Relaxed structures: SnPb5O8

In SnPb5O8, every Sn atom was replaced by Si or Ge. Each began in the structure of SnPb5O8, and the atoms and the lattice relaxed within its symmetry.

Pb5SiO8 (P-1), relaxed in rev-vdW-DF2 (VASP):
{"group": "P-1", "cell": {"a": 5.219, "b": 5.422, "c": 8.026, "alpha": 76.88, "beta": 89.59, "gamma": 89.96}, "sites": [["O", "2i", 0.1591, 0.9959, 0.1955], ["O", "2i", 0.1673, 0.3037, 0.8976], ["O", "2i", 0.257, 0.836, 0.9145], ["O", "2i", 0.3926, 0.457, 0.2639], ["Pb", "1e", 0.5, 0.5, 0], ["Pb", "2i", 0.0178, 0.6747, 0.6957], ["Pb", "2i", 0.4655, 0.1538, 0.6939], ["Si", "1a", 0, 0, 0]]}

Pb5GeO8 (P-1), relaxed in rev-vdW-DF2 (VASP):
{"group": "P-1", "cell": {"a": 5.293, "b": 5.531, "c": 8.029, "alpha": 103.0, "beta": 90.05, "gamma": 90.17}, "sites": [["Ge", "1a", 0, 0, 0], ["O", "2i", 0.1637, 0.0016, 0.7919], ["O", "2i", 0.1754, 0.3118, 0.1083], ["O", "2i", 0.2683, 0.833, 0.0942], ["O", "2i", 0.3801, 0.4725, 0.7406], ["Pb", "1e", 0.5, 0.5, 0], ["Pb", "2i", 0.0171, 0.6733, 0.3084], ["Pb", "2i", 0.4644, 0.1578, 0.31]]}

Pb5GeO8 (P-1), held on the lattice of SnPb5O8, relaxed in r2SCAN+rVV10 (VASP):
{"group": "P-1", "cell": {"a": 5.181, "b": 5.803, "c": 8.318, "alpha": 82.19, "beta": 89.84, "gamma": 89.54}, "sites": [["Ge", "1a", 0, 0, 0], ["O", "2i", 0.1692, 0.9792, 0.8039], ["O", "2i", 0.189, 0.715, 0.1009], ["O", "2i", 0.2601, 0.1859, 0.0883], ["O", "2i", 0.3688, 0.4941, 0.7608], ["Pb", "1e", 0.5, 0.5, 0], ["Pb", "2i", 0.0172, 0.3434, 0.2911], ["Pb", "2i", 0.4599, 0.8652, 0.2886]]}

Pb5GeO8 (P-1), held on the lattice of SnPb5O8, relaxed in rev-vdW-DF2 (VASP):
{"group": "P-1", "cell": {"a": 5.261, "b": 5.86, "c": 8.336, "alpha": 82.11, "beta": 89.8, "gamma": 89.53}, "sites": [["Ge", "1a", 0, 0, 0], ["O", "2i", 0.1659, 0.9784, 0.8027], ["O", "2i", 0.1876, 0.7126, 0.1023], ["O", "2i", 0.2615, 0.1844, 0.0888], ["O", "2i", 0.3716, 0.4946, 0.7582], ["Pb", "1e", 0.5, 0.5, 0], ["Pb", "2i", 0.0174, 0.3486, 0.2894], ["Pb", "2i", 0.4615, 0.8681, 0.2876]]}
